Relaxed structures from a DFT study of the Pt adatom on Si-terminated I4/mmm Pt2Si(110)

They can include metastable forms and reference structures, such as a clean host or a free molecule. Learned potentials proposed many of the starting structures, and made any amorphous part.

The clean face (6 Pt and 4 Si atoms), relaxed in r2SCAN with the first 4 atoms held:
10
Lattice="4.081 0 0 0.2699 4.0721 0 0 0 23" pbc="T T F"
Si 2.175 2.036 6.5
Pt 2.041 0 7.894
Pt 0.135 2.036 7.894
Si 0 0 9.289
Pt 2.041 0 10.743
Pt 0.135 2.036 10.743
Si 2.175 2.036 12.159
Pt 2.041 0 13.593
Pt 0.135 2.036 13.593
Si 0 0 14.835

A slab (48 Pt and 32 Si atoms), relaxed in r2SCAN with the first 32 atoms held:
80
Lattice="3.2715 -12.2163 0 8.7018 8.1442 0 0 0 23" pbc="T T F"
Si 1.636 -6.108 6.5
Si 5.717 -6.108 6.5
Si 1.906 -2.036 6.5
Si 5.987 -2.036 6.5
Si 10.068 -2.036 6.5
Si 2.175 2.036 6.5
Si 6.256 2.036 6.5
Si 6.526 6.108 6.5
Pt 3.406 -10.18 7.894
Pt 5.582 -8.144 7.894
Pt 3.676 -6.108 7.894
Pt 7.757 -6.108 7.894
Pt 1.771 -4.072 7.894
Pt 5.852 -4.072 7.894
Pt 9.933 -4.072 7.894
Pt 3.946 -2.036 7.894
Pt 8.027 -2.036 7.894
Pt 2.041 0 7.894
Pt 6.122 0 7.894
Pt 10.203 0 7.894
Pt 4.216 2.036 7.894
Pt 8.297 2.036 7.894
Pt 6.391 4.072 7.894
Pt 8.567 6.108 7.894
Si 3.541 -8.144 9.289
Si 3.811 -4.072 9.289
Si 7.892 -4.072 9.289
Si 0 0 9.289
Si 4.081 0 9.289
Si 8.162 0 9.289
Si 4.351 4.072 9.289
Si 8.432 4.072 9.289
Pt 3.406 -10.18 10.742
Pt 5.582 -8.144 10.742
Pt 3.676 -6.108 10.742
Pt 7.757 -6.108 10.742
Pt 1.771 -4.072 10.742
Pt 5.852 -4.072 10.742
Pt 9.933 -4.072 10.742
Pt 3.946 -2.036 10.742
Pt 8.027 -2.036 10.742
Pt 2.041 0 10.742
Pt 6.122 0 10.742
Pt 10.203 0 10.742
Pt 4.216 2.036 10.742
Pt 8.297 2.036 10.742
Pt 6.391 4.072 10.742
Pt 8.567 6.108 10.742
Si 1.636 -6.108 12.159
Si 5.717 -6.108 12.159
Si 1.906 -2.036 12.159
Si 5.987 -2.036 12.159
Si 10.068 -2.036 12.159
Si 2.175 2.036 12.159
Si 6.256 2.036 12.159
Si 6.526 6.108 12.159
Pt 3.406 -10.18 13.591
Pt 5.582 -8.144 13.591
Pt 3.676 -6.108 13.591
Pt 7.757 -6.108 13.591
Pt 1.771 -4.072 13.591
Pt 5.852 -4.072 13.591
Pt 9.933 -4.072 13.591
Pt 3.946 -2.036 13.591
Pt 8.027 -2.036 13.591
Pt 2.041 0 13.591
Pt 6.122 0 13.591
Pt 10.203 0 13.591
Pt 4.216 2.036 13.591
Pt 8.297 2.036 13.591
Pt 6.391 4.072 13.591
Pt 8.567 6.108 13.591
Si 3.541 -8.144 14.834
Si 3.811 -4.072 14.834
Si 7.892 -4.072 14.834
Si 0 0 14.834
Si 4.081 0 14.834
Si 8.162 0 14.834
Si 4.351 4.072 14.834
Si 8.432 4.072 14.834

A slab (49 Pt and 32 Si atoms), relaxed in r2SCAN with the first 32 atoms held:
81
Lattice="3.2715 -12.2163 0 8.7018 8.1442 0 0 0 23" pbc="T T F"
Si 1.636 -6.108 6.5
Si 5.717 -6.108 6.5
Si 1.906 -2.036 6.5
Si 5.987 -2.036 6.5
Si 10.068 -2.036 6.5
Si 2.175 2.036 6.5
Si 6.256 2.036 6.5
Si 6.526 6.108 6.5
Pt 3.406 -10.18 7.894
Pt 5.582 -8.144 7.894
Pt 3.676 -6.108 7.894
Pt 7.757 -6.108 7.894
Pt 1.771 -4.072 7.894
Pt 5.852 -4.072 7.894
Pt 9.933 -4.072 7.894
Pt 3.946 -2.036 7.894
Pt 8.027 -2.036 7.894
Pt 2.041 0 7.894
Pt 6.122 0 7.894
Pt 10.203 0 7.894
Pt 4.216 2.036 7.894
Pt 8.297 2.036 7.894
Pt 6.391 4.072 7.894
Pt 8.567 6.108 7.894
Si 3.541 -8.144 9.289
Si 3.811 -4.072 9.289
Si 7.892 -4.072 9.289
Si 0 0 9.289
Si 4.081 0 9.289
Si 8.162 0 9.289
Si 4.351 4.072 9.289
Si 8.432 4.072 9.289
Pt 3.406 -10.18 10.711
Pt 5.59 -8.136 10.733
Pt 7.757 -6.108 10.748
Pt 1.771 -4.072 10.745
Pt 5.847 -4.078 10.745
Pt 9.925 -4.08 10.733
Pt 3.94 -2.042 10.748
Pt 8.014 -2.04 10.734
Pt 2.041 -0.008 10.727
Pt 6.122 0 10.743
Pt 10.202 0.008 10.727
Pt 4.229 2.04 10.734
Pt 8.303 2.042 10.748
Pt 6.396 4.078 10.745
Pt 3.678 -6.106 10.753
Pt 8.565 6.106 10.753
Si 10.048 -2.031 12.126
Si 2.195 2.031 12.126
Si 1.65 -6.104 12.167
Si 5.696 -6.117 12.176
Si 1.892 -2.04 12.167
Si 5.976 -2.041 12.164
Si 6.267 2.041 12.164
Si 6.546 6.117 12.176
Pt 3.406 -10.18 13.457
Pt 5.564 -8.162 13.599
Pt 7.757 -6.108 13.578
Pt 1.771 -4.072 13.598
Pt 5.845 -4.087 13.591
Pt 9.95 -4.054 13.598
Pt 3.936 -2.058 13.596
Pt 8.031 -2.032 13.575
Pt 2.018 -0.013 13.578
Pt 6.121 0 13.586
Pt 10.225 0.013 13.578
Pt 4.212 2.032 13.575
Pt 8.307 2.058 13.596
Pt 6.397 4.087 13.592
Pt 3.658 -6.162 13.657
Pt 8.584 6.163 13.657
Si 7.606 -8.144 14.812
Si 3.812 -4.104 14.835
Si 7.908 -4.072 14.812
Si 4.062 -0.004 14.801
Si 8.181 0.004 14.801
Si 8.431 4.104 14.835
Si 3.265 -12.137 14.947
Si 3.547 -8.223 14.947
Pt 3.404 -10.18 16.14

A slab (49 Pt and 32 Si atoms), relaxed in r2SCAN with the first 32 atoms held:
81
Lattice="3.2715 -12.2163 0 8.7018 8.1442 0 0 0 23" pbc="T T F"
Si 1.636 -6.108 6.5
Si 5.717 -6.108 6.5
Si 1.906 -2.036 6.5
Si 5.987 -2.036 6.5
Si 10.068 -2.036 6.5
Si 2.175 2.036 6.5
Si 6.256 2.036 6.5
Si 6.526 6.108 6.5
Pt 3.406 -10.18 7.894
Pt 5.582 -8.144 7.894
Pt 3.676 -6.108 7.894
Pt 7.757 -6.108 7.894
Pt 1.771 -4.072 7.894
Pt 5.852 -4.072 7.894
Pt 9.933 -4.072 7.894
Pt 3.946 -2.036 7.894
Pt 8.027 -2.036 7.894
Pt 2.041 0 7.894
Pt 6.122 0 7.894
Pt 10.203 0 7.894
Pt 4.216 2.036 7.894
Pt 8.297 2.036 7.894
Pt 6.391 4.072 7.894
Pt 8.567 6.108 7.894
Si 3.541 -8.144 9.289
Si 3.811 -4.072 9.289
Si 7.892 -4.072 9.289
Si 0 0 9.289
Si 4.081 0 9.289
Si 8.162 0 9.289
Si 4.351 4.072 9.289
Si 8.432 4.072 9.289
Pt 5.57 -8.147 10.731
Pt 3.676 -6.108 10.74
Pt 7.737 -6.108 10.704
Pt 1.783 -4.069 10.731
Pt 5.849 -4.051 10.729
Pt 9.939 -4.055 10.733
Pt 6.116 -0.017 10.733
Pt 10.205 -0.021 10.729
Pt 4.21 2.024 10.726
Pt 8.317 2.036 10.704
Pt 6.392 4.072 10.698
Pt 8.573 6.12 10.726
Pt 3.392 -10.194 10.814
Pt 3.961 -2.022 10.814
Pt 8.027 -2.036 10.799
Pt 2.041 0 10.803
Si 5.461 -10.164 12.113
Si 1.65 -6.1 12.145
Si 5.704 -6.117 12.146
Si 9.749 -6.146 12.083
Si 1.892 -2.052 12.114
Si 6.306 2.073 12.083
Si 10.098 -2.068 12.262
Si 5.956 -2.004 12.263
Pt 5.943 -4.141 13.531
Pt 10.112 0.069 13.531
Pt 5.693 -8.1 13.602
Pt 7.762 -6.17 13.563
Pt 3.677 -6.108 13.634
Pt 9.776 -4.228 13.577
Pt 1.661 -4.118 13.602
Pt 6.279 0.154 13.576
Pt 8.293 2.098 13.563
Pt 4.38 2.21 13.572
Pt 6.392 4.072 13.588
Pt 8.404 5.933 13.572
Pt 8.028 -2.037 13.688
Pt 2.18 -1.406 14.401
Pt 1.903 1.405 14.4
Pt 11.203 -2.157 14.545
Pt 4.854 -1.916 14.549
Si 3.607 -8.313 14.57
Si 3.747 -3.903 14.571
Si 0.123 -0.181 14.608
Si 3.959 0.18 14.61
Si 7.849 -4.153 14.922
Si 8.206 0.08 14.922
Si 7.7 -8.068 15.001
Si 8.355 3.995 15.001

A slab (49 Pt and 32 Si atoms), relaxed in r2SCAN with the first 32 atoms held:
81
Lattice="3.2715 -12.2163 0 8.7018 8.1442 0 0 0 23" pbc="T T F"
Si 1.636 -6.108 6.5
Si 5.717 -6.108 6.5
Si 1.906 -2.036 6.5
Si 5.987 -2.036 6.5
Si 10.068 -2.036 6.5
Si 2.175 2.036 6.5
Si 6.256 2.036 6.5
Si 6.526 6.108 6.5
Pt 3.406 -10.18 7.894
Pt 5.582 -8.144 7.894
Pt 3.676 -6.108 7.894
Pt 7.757 -6.108 7.894
Pt 1.771 -4.072 7.894
Pt 5.852 -4.072 7.894
Pt 9.933 -4.072 7.894
Pt 3.946 -2.036 7.894
Pt 8.027 -2.036 7.894
Pt 2.041 0 7.894
Pt 6.122 0 7.894
Pt 10.203 0 7.894
Pt 4.216 2.036 7.894
Pt 8.297 2.036 7.894
Pt 6.391 4.072 7.894
Pt 8.567 6.108 7.894
Si 3.541 -8.144 9.289
Si 3.811 -4.072 9.289
Si 7.892 -4.072 9.289
Si 0 0 9.289
Si 4.081 0 9.289
Si 8.162 0 9.289
Si 4.351 4.072 9.289
Si 8.432 4.072 9.289
Pt 8.579 6.106 10.648
Pt 7.728 -6.119 10.731
Pt 1.777 -4.085 10.743
Pt 9.93 -4.064 10.718
Pt 3.981 -2.024 10.733
Pt 6.376 4.05 10.739
Pt 3.408 -10.179 10.764
Pt 5.574 -8.152 10.752
Pt 3.675 -6.113 10.755
Pt 5.853 -4.073 10.753
Pt 8.027 -2.03 10.752
Pt 2.057 0.018 10.752
Pt 6.131 0.014 10.756
Pt 10.203 0 10.75
Pt 4.214 2.036 10.752
Pt 8.295 2.035 10.765
Si 9.767 -6.12 12.074
Si 1.971 -2.041 12.102
Si 5.421 -10.192 12.192
Si 5.714 -6.104 12.185
Si 6.004 -2.035 12.179
Si 10.06 -2.04 12.171
Si 10.32 2.041 12.184
Si 6.27 2.053 12.201
Pt 8.62 6.133 13.336
Pt 9.911 -4.093 13.546
Pt 5.566 -8.157 13.594
Pt 3.664 -6.122 13.602
Pt 7.76 -6.106 13.607
Pt 1.745 -4.068 13.626
Pt 5.876 -4.068 13.621
Pt 3.946 -2.039 13.59
Pt 8.022 -2.041 13.634
Pt 1.998 -0.026 13.647
Pt 6.112 0.009 13.606
Pt 10.186 -0.003 13.597
Pt 4.198 2.028 13.591
Pt 6.375 4.111 13.618
Pt 3.359 -10.256 13.663
Pt 8.306 2.121 13.671
Si 3.527 -8.182 14.824
Si 3.808 -4.076 14.812
Si 4.052 0.001 14.835
Si 8.151 0.038 14.82
Si 7.6 -8.156 14.853
Si 7.932 -4.1 14.914
Si 8.399 4.26 14.92
Si 8.653 8.016 14.921
Pt 7.276 6.229 15.616

A slab (49 Pt and 32 Si atoms), relaxed in r2SCAN with the first 32 atoms held:
81
Lattice="3.2715 -12.2163 0 8.7018 8.1442 0 0 0 23" pbc="T T F"
Si 1.636 -6.108 6.5
Si 5.717 -6.108 6.5
Si 1.906 -2.036 6.5
Si 5.987 -2.036 6.5
Si 10.068 -2.036 6.5
Si 2.175 2.036 6.5
Si 6.256 2.036 6.5
Si 6.526 6.108 6.5
Pt 3.406 -10.18 7.894
Pt 5.582 -8.144 7.894
Pt 3.676 -6.108 7.894
Pt 7.757 -6.108 7.894
Pt 1.771 -4.072 7.894
Pt 5.852 -4.072 7.894
Pt 9.933 -4.072 7.894
Pt 3.946 -2.036 7.894
Pt 8.027 -2.036 7.894
Pt 2.041 0 7.894
Pt 6.122 0 7.894
Pt 10.203 0 7.894
Pt 4.216 2.036 7.894
Pt 8.297 2.036 7.894
Pt 6.391 4.072 7.894
Pt 8.567 6.108 7.894
Si 3.541 -8.144 9.289
Si 3.811 -4.072 9.289
Si 7.892 -4.072 9.289
Si 0 0 9.289
Si 4.081 0 9.289
Si 8.162 0 9.289
Si 4.351 4.072 9.289
Si 8.432 4.072 9.289
Pt 3.371 -10.197 10.725
Pt 5.582 -8.126 10.661
Pt 5.861 -4.046 10.747
Pt 2.021 -0.034 10.725
Pt 4.234 2.035 10.662
Pt 8.323 2.044 10.747
Pt 3.67 -6.1 10.756
Pt 7.767 -6.097 10.761
Pt 1.775 -4.069 10.762
Pt 9.926 -4.076 10.752
Pt 3.946 -2.035 10.768
Pt 8.031 -2.032 10.762
Pt 6.129 -0.007 10.756
Pt 10.203 0 10.768
Pt 6.403 4.081 10.761
Pt 8.562 6.101 10.752
Si 2.154 2.016 12.034
Si 5.705 -6.061 12.137
Si 6.302 2.021 12.137
Si 1.664 -6.132 12.205
Si 1.926 -2.036 12.204
Si 5.965 -2.006 12.205
Si 10.069 -2.016 12.204
Si 6.504 6.087 12.189
Pt 5.603 -8.118 13.394
Pt 4.243 2.055 13.394
Pt 3.427 -10.206 13.591
Pt 1.76 -4.082 13.611
Pt 5.841 -4.065 13.598
Pt 9.912 -4.091 13.59
Pt 8.016 -2.046 13.611
Pt 2.017 0.022 13.591
Pt 8.304 2.025 13.598
Pt 8.547 6.089 13.589
Pt 3.684 -6.151 13.674
Pt 7.72 -6.166 13.661
Pt 3.951 -1.945 13.686
Pt 6.079 0.011 13.675
Pt 10.293 -0.001 13.685
Pt 6.33 4.038 13.661
Si 7.884 -4.109 14.836
Si 3.804 -4.048 14.8
Si 8.186 -0.009 14.8
Si 8.394 4.067 14.836
Si 4.24 3.969 14.92
Si 8.677 8.121 14.852
Si 3.783 -8.288 14.976
Si 3.954 0.251 14.977
Pt 5.827 -9.822 15.508

A slab (49 Pt and 32 Si atoms), relaxed in r2SCAN with the first 32 atoms held:
81
Lattice="3.2715 -12.2163 0 8.7018 8.1442 0 0 0 23" pbc="T T F"
Si 1.636 -6.108 6.5
Si 5.717 -6.108 6.5
Si 1.906 -2.036 6.5
Si 5.987 -2.036 6.5
Si 10.068 -2.036 6.5
Si 2.175 2.036 6.5
Si 6.256 2.036 6.5
Si 6.526 6.108 6.5
Pt 3.406 -10.18 7.894
Pt 5.582 -8.144 7.894
Pt 3.676 -6.108 7.894
Pt 7.757 -6.108 7.894
Pt 1.771 -4.072 7.894
Pt 5.852 -4.072 7.894
Pt 9.933 -4.072 7.894
Pt 3.946 -2.036 7.894
Pt 8.027 -2.036 7.894
Pt 2.041 0 7.894
Pt 6.122 0 7.894
Pt 10.203 0 7.894
Pt 4.216 2.036 7.894
Pt 8.297 2.036 7.894
Pt 6.391 4.072 7.894
Pt 8.567 6.108 7.894
Si 3.541 -8.144 9.289
Si 3.811 -4.072 9.289
Si 7.892 -4.072 9.289
Si 0 0 9.289
Si 4.081 0 9.289
Si 8.162 0 9.289
Si 4.351 4.072 9.289
Si 8.432 4.072 9.289
Pt 5.559 -8.162 10.729
Pt 3.672 -6.099 10.738
Pt 7.738 -6.117 10.707
Pt 5.861 -4.064 10.719
Pt 9.948 -4.058 10.739
Pt 3.955 -2.027 10.721
Pt 6.131 -0.005 10.738
Pt 10.213 0.009 10.722
Pt 4.197 2.014 10.729
Pt 8.306 2.045 10.719
Pt 6.382 4.053 10.707
Pt 8.582 6.122 10.739
Pt 3.384 -10.193 10.808
Pt 1.788 -4.025 10.769
Pt 8.076 -2.022 10.769
Pt 2.026 -0.022 10.808
Si 5.708 -6.107 12.13
Si 1.639 -6.031 12.149
Si 6.064 -2.039 12.149
Si 2.163 2.024 12.12
Si 6.258 2.027 12.13
Si 6.472 6.057 12.079
Si 1.897 -1.993 12.252
Si 10.111 -2.047 12.252
Pt 5.906 -4.125 13.549
Pt 4.064 -2.152 13.501
Pt 10.095 0.125 13.502
Pt 8.248 2.094 13.548
Pt 5.708 -8.071 13.591
Pt 3.678 -6.165 13.606
Pt 7.734 -6.155 13.58
Pt 9.734 -4.25 13.579
Pt 6.066 0.004 13.606
Pt 4.298 2.156 13.591
Pt 6.344 4.051 13.58
Pt 8.377 5.921 13.579
Pt 1.757 -4.076 13.665
Pt 8.023 -2.051 13.664
Pt 1.724 1.612 14.409
Si 3.603 -8.373 14.551
Pt 11.008 -2.107 14.612
Pt 1.898 -1.095 14.615
Si 3.857 0.076 14.552
Si 3.865 -4.121 14.801
Si 8.117 0.056 14.801
Si 8.565 8.016 14.812
Si 7.811 -4.136 14.941
Si 8.364 3.995 14.941
Si 4.41 4.127 14.991

A slab (49 Pt and 32 Si atoms), relaxed in r2SCAN with the first 32 atoms held:
81
Lattice="3.2715 -12.2163 0 8.7018 8.1442 0 0 0 23" pbc="T T F"
Si 1.636 -6.108 6.5
Si 5.717 -6.108 6.5
Si 1.906 -2.036 6.5
Si 5.987 -2.036 6.5
Si 10.068 -2.036 6.5
Si 2.175 2.036 6.5
Si 6.256 2.036 6.5
Si 6.526 6.108 6.5
Pt 3.406 -10.18 7.894
Pt 5.582 -8.144 7.894
Pt 3.676 -6.108 7.894
Pt 7.757 -6.108 7.894
Pt 1.771 -4.072 7.894
Pt 5.852 -4.072 7.894
Pt 9.933 -4.072 7.894
Pt 3.946 -2.036 7.894
Pt 8.027 -2.036 7.894
Pt 2.041 0 7.894
Pt 6.122 0 7.894
Pt 10.203 0 7.894
Pt 4.216 2.036 7.894
Pt 8.297 2.036 7.894
Pt 6.391 4.072 7.894
Pt 8.567 6.108 7.894
Si 3.541 -8.144 9.289
Si 3.811 -4.072 9.289
Si 7.892 -4.072 9.289
Si 0 0 9.289
Si 4.081 0 9.289
Si 8.162 0 9.289
Si 4.351 4.072 9.289
Si 8.432 4.072 9.289
Pt 7.722 -6.125 10.725
Pt 9.933 -4.054 10.661
Pt 3.973 -2.029 10.747
Pt 10.212 0.026 10.747
Pt 6.372 4.038 10.725
Pt 8.586 6.107 10.661
Pt 3.416 -10.169 10.761
Pt 5.575 -8.148 10.752
Pt 3.68 -6.104 10.762
Pt 1.779 -4.079 10.756
Pt 5.853 -4.073 10.768
Pt 8.021 -2.028 10.756
Pt 2.052 0.008 10.761
Pt 6.126 0.004 10.762
Pt 4.212 2.029 10.752
Pt 8.297 2.037 10.768
Si 6.505 6.088 12.034
Si 1.951 -2.052 12.137
Si 10.055 -1.99 12.137
Si 5.719 -6.088 12.203
Si 6.015 -2.06 12.204
Si 2.153 2.015 12.19
Si 6.277 2.036 12.204
Si 10.316 2.065 12.204
Pt 9.953 -4.047 13.394
Pt 8.594 6.126 13.394
Pt 5.562 -8.163 13.589
Pt 3.666 -6.119 13.611
Pt 7.778 -6.133 13.591
Pt 3.953 -2.048 13.598
Pt 6.111 -0.01 13.611
Pt 10.192 0.007 13.598
Pt 4.196 2.016 13.589
Pt 6.369 4.094 13.591
Pt 3.369 -10.24 13.661
Pt 1.728 -4.062 13.674
Pt 5.942 -4.073 13.685
Pt 8.034 -2.08 13.674
Pt 1.98 -0.035 13.661
Pt 8.302 2.126 13.685
Si 3.534 -8.182 14.835
Si 3.835 -4.081 14.801
Si 4.044 -0.006 14.835
Si 8.155 0.024 14.8
Si 4.327 4.049 14.852
Si 8.591 8.04 14.92
Si 8.133 -4.215 14.977
Si 8.306 4.321 14.977
Pt 6.907 6.463 15.508

A slab (90 Pt and 60 Si atoms), relaxed in r2SCAN with the first 60 atoms held:
150
Lattice="5.1604 16.2884 0 -11.4336 12.2163 0 0 0 23" pbc="T T F"
Si -1.906 2.036 6.5
Si -5.717 6.108 6.5
Si -1.636 6.108 6.5
Si -9.528 10.18 6.5
Si -5.447 10.18 6.5
Si -1.366 10.18 6.5
Si 2.715 10.18 6.5
Si -9.258 14.252 6.5
Si -5.177 14.252 6.5
Si -1.096 14.252 6.5
Si 2.985 14.252 6.5
Si -8.988 18.325 6.5
Si -4.907 18.325 6.5
Si -0.826 18.325 6.5
Si -4.637 22.397 6.5
Pt 0.135 2.036 7.894
Pt -1.771 4.072 7.894
Pt -3.676 6.108 7.894
Pt 0.405 6.108 7.894
Pt -5.582 8.144 7.894
Pt -1.501 8.144 7.894
Pt 2.58 8.144 7.894
Pt -7.487 10.18 7.894
Pt -3.406 10.18 7.894
Pt 0.675 10.18 7.894
Pt -9.393 12.216 7.894
Pt -5.312 12.216 7.894
Pt -1.231 12.216 7.894
Pt 2.85 12.216 7.894
Pt -7.218 14.252 7.894
Pt -3.137 14.252 7.894
Pt 0.945 14.252 7.894
Pt -9.123 16.288 7.894
Pt -5.042 16.288 7.894
Pt -0.961 16.288 7.894
Pt 3.12 16.288 7.894
Pt -6.948 18.325 7.894
Pt -2.867 18.325 7.894
Pt 1.214 18.325 7.894
Pt -4.772 20.36 7.894
Pt -0.691 20.36 7.894
Pt -6.678 22.397 7.894
Pt -2.597 22.397 7.894
Pt -4.503 24.433 7.894
Pt -6.408 26.469 7.894
Si 0 0 9.289
Si -3.811 4.072 9.289
Si 0.27 4.072 9.289
Si -7.622 8.144 9.289
Si -3.541 8.144 9.289
Si 0.54 8.144 9.289
Si -7.353 12.216 9.289
Si -3.272 12.216 9.289
Si 0.81 12.216 9.289
Si -7.083 16.288 9.289
Si -3.002 16.288 9.289
Si 1.079 16.288 9.289
Si -6.813 20.36 9.289
Si -2.732 20.36 9.289
Si -6.543 24.433 9.289
Pt 0.135 2.036 10.742
Pt -1.771 4.072 10.742
Pt -3.676 6.108 10.742
Pt 0.405 6.108 10.742
Pt -5.582 8.144 10.742
Pt -1.501 8.144 10.742
Pt 2.58 8.144 10.742
Pt -7.487 10.18 10.742
Pt -3.406 10.18 10.742
Pt 0.675 10.18 10.742
Pt -9.393 12.216 10.742
Pt -5.312 12.216 10.742
Pt -1.231 12.216 10.742
Pt 2.85 12.216 10.742
Pt -7.218 14.252 10.742
Pt -3.137 14.252 10.742
Pt 0.945 14.252 10.742
Pt -9.123 16.288 10.742
Pt -5.042 16.288 10.742
Pt -0.961 16.288 10.742
Pt 3.12 16.288 10.742
Pt -6.948 18.325 10.742
Pt -2.867 18.325 10.742
Pt 1.214 18.325 10.742
Pt -4.772 20.36 10.742
Pt -0.691 20.36 10.742
Pt -6.678 22.397 10.742
Pt -2.597 22.397 10.742
Pt -4.503 24.433 10.742
Pt -6.408 26.469 10.742
Si -1.906 2.036 12.157
Si -5.717 6.108 12.157
Si -1.636 6.108 12.157
Si -9.528 10.18 12.157
Si -5.447 10.18 12.157
Si -1.366 10.18 12.157
Si 2.715 10.18 12.157
Si -9.258 14.252 12.157
Si -5.177 14.252 12.157
Si -1.096 14.252 12.157
Si 2.985 14.252 12.157
Si -8.988 18.325 12.157
Si -4.907 18.325 12.157
Si -0.826 18.325 12.157
Si -4.637 22.397 12.157
Pt 0.135 2.036 13.591
Pt -1.771 4.072 13.591
Pt -3.676 6.108 13.591
Pt 0.405 6.108 13.591
Pt -5.582 8.144 13.591
Pt -1.501 8.144 13.591
Pt 2.58 8.144 13.591
Pt -7.487 10.18 13.591
Pt -3.406 10.18 13.591
Pt 0.675 10.18 13.591
Pt -9.393 12.216 13.591
Pt -5.312 12.216 13.591
Pt -1.231 12.216 13.591
Pt 2.85 12.216 13.591
Pt -7.218 14.252 13.591
Pt -3.137 14.252 13.591
Pt 0.945 14.252 13.591
Pt -9.123 16.288 13.591
Pt -5.042 16.288 13.591
Pt -0.961 16.288 13.591
Pt 3.12 16.288 13.591
Pt -6.948 18.325 13.591
Pt -2.867 18.325 13.591
Pt 1.214 18.325 13.591
Pt -4.772 20.36 13.591
Pt -0.691 20.36 13.591
Pt -6.678 22.397 13.591
Pt -2.597 22.397 13.591
Pt -4.503 24.433 13.591
Pt -6.408 26.469 13.591
Si 0 0 14.835
Si -3.811 4.072 14.835
Si 0.27 4.072 14.835
Si -7.622 8.144 14.835
Si -3.541 8.144 14.835
Si 0.54 8.144 14.835
Si -7.353 12.216 14.835
Si -3.272 12.216 14.835
Si 0.81 12.216 14.835
Si -7.083 16.288 14.835
Si -3.002 16.288 14.835
Si 1.079 16.288 14.835
Si -6.813 20.36 14.835
Si -2.732 20.36 14.835
Si -6.543 24.433 14.835

A slab (91 Pt and 60 Si atoms), relaxed in r2SCAN with the first 60 atoms held:
151
Lattice="5.1604 16.2884 0 -11.4336 12.2163 0 0 0 23" pbc="T T F"
Si -1.906 2.036 6.5
Si -5.717 6.108 6.5
Si -1.636 6.108 6.5
Si -9.528 10.18 6.5
Si -5.447 10.18 6.5
Si -1.366 10.18 6.5
Si 2.715 10.18 6.5
Si -9.258 14.252 6.5
Si -5.177 14.252 6.5
Si -1.096 14.252 6.5
Si 2.985 14.252 6.5
Si -8.988 18.325 6.5
Si -4.907 18.325 6.5
Si -0.826 18.325 6.5
Si -4.637 22.397 6.5
Pt 0.135 2.036 7.894
Pt -1.771 4.072 7.894
Pt -3.676 6.108 7.894
Pt 0.405 6.108 7.894
Pt -5.582 8.144 7.894
Pt -1.501 8.144 7.894
Pt 2.58 8.144 7.894
Pt -7.487 10.18 7.894
Pt -3.406 10.18 7.894
Pt 0.675 10.18 7.894
Pt -9.393 12.216 7.894
Pt -5.312 12.216 7.894
Pt -1.231 12.216 7.894
Pt 2.85 12.216 7.894
Pt -7.218 14.252 7.894
Pt -3.137 14.252 7.894
Pt 0.945 14.252 7.894
Pt -9.123 16.288 7.894
Pt -5.042 16.288 7.894
Pt -0.961 16.288 7.894
Pt 3.12 16.288 7.894
Pt -6.948 18.325 7.894
Pt -2.867 18.325 7.894
Pt 1.214 18.325 7.894
Pt -4.772 20.36 7.894
Pt -0.691 20.36 7.894
Pt -6.678 22.397 7.894
Pt -2.597 22.397 7.894
Pt -4.503 24.433 7.894
Pt -6.408 26.469 7.894
Si 0 0 9.289
Si -3.811 4.072 9.289
Si 0.27 4.072 9.289
Si -7.622 8.144 9.289
Si -3.541 8.144 9.289
Si 0.54 8.144 9.289
Si -7.353 12.216 9.289
Si -3.272 12.216 9.289
Si 0.81 12.216 9.289
Si -7.083 16.288 9.289
Si -3.002 16.288 9.289
Si 1.079 16.288 9.289
Si -6.813 20.36 9.289
Si -2.732 20.36 9.289
Si -6.543 24.433 9.289
Pt 0.135 2.036 10.709
Pt -1.772 4.079 10.725
Pt -3.672 6.112 10.743
Pt -5.582 8.144 10.741
Pt -1.499 8.145 10.743
Pt 2.581 8.145 10.746
Pt -7.491 10.177 10.743
Pt -3.406 10.18 10.741
Pt 0.675 10.178 10.746
Pt -9.392 12.21 10.725
Pt -5.312 12.213 10.741
Pt -1.23 12.214 10.744
Pt 2.85 12.216 10.746
Pt -7.207 14.254 10.734
Pt -3.136 14.251 10.742
Pt 0.947 14.25 10.745
Pt -9.115 16.299 10.732
Pt -5.04 16.29 10.742
Pt -0.963 16.287 10.742
Pt 3.112 16.278 10.732
Pt -6.95 18.327 10.745
Pt -2.867 18.326 10.742
Pt 1.204 18.323 10.734
Pt -4.773 20.363 10.744
Pt -0.691 20.364 10.741
Pt -6.678 22.399 10.746
Pt -2.597 22.397 10.741
Pt -4.504 24.431 10.743
Pt 0.407 6.112 10.753
Pt -6.41 26.465 10.753
Si -9.243 14.251 12.121
Si 3.24 18.326 12.121
Si -5.713 6.111 12.154
Si -1.627 6.105 12.159
Si -5.45 10.177 12.154
Si -1.368 10.174 12.162
Si 2.715 10.18 12.17
Si -5.176 14.247 12.159
Si -1.096 14.252 12.16
Si 3.01 14.262 12.176
Si -9.012 18.315 12.175
Si -4.907 18.325 12.16
Si -0.828 18.33 12.16
Si -4.635 22.403 12.162
Si -4.376 26.472 12.159
Pt 0.136 2.037 13.459
Pt -1.754 4.077 13.579
Pt -3.676 6.112 13.59
Pt -5.582 8.144 13.594
Pt -1.515 8.126 13.592
Pt 2.565 8.127 13.587
Pt -7.487 10.177 13.591
Pt -3.415 10.169 13.59
Pt 0.669 10.166 13.595
Pt -9.408 12.211 13.579
Pt -5.324 12.208 13.591
Pt -1.235 12.208 13.591
Pt 2.866 12.233 13.587
Pt -7.233 14.241 13.579
Pt -3.138 14.246 13.589
Pt 0.951 14.257 13.581
Pt -9.15 16.268 13.597
Pt -5.054 16.279 13.59
Pt -0.949 16.297 13.59
Pt 3.148 16.309 13.597
Pt -6.955 18.32 13.582
Pt -2.865 18.33 13.588
Pt 1.231 18.336 13.578
Pt -4.769 20.368 13.591
Pt -0.679 20.369 13.59
Pt -6.672 22.411 13.595
Pt -2.589 22.407 13.59
Pt -4.488 24.451 13.592
Pt 0.374 6.045 13.655
Pt -6.376 26.533 13.655
Si -3.787 4.074 14.825
Si 0.527 8.113 14.82
Si -7.376 12.214 14.825
Si -3.279 12.207 14.827
Si 0.817 12.216 14.815
Si -7.112 16.282 14.816
Si -3.002 16.288 14.813
Si 1.11 16.294 14.815
Si -6.82 20.361 14.816
Si -2.725 20.369 14.826
Si -6.53 24.464 14.82
Si -7.617 8.148 14.851
Si -3.547 8.141 14.851
Si 0.002 0.083 14.954
Si 0.27 3.989 14.954
Pt 0.141 2.036 16.148
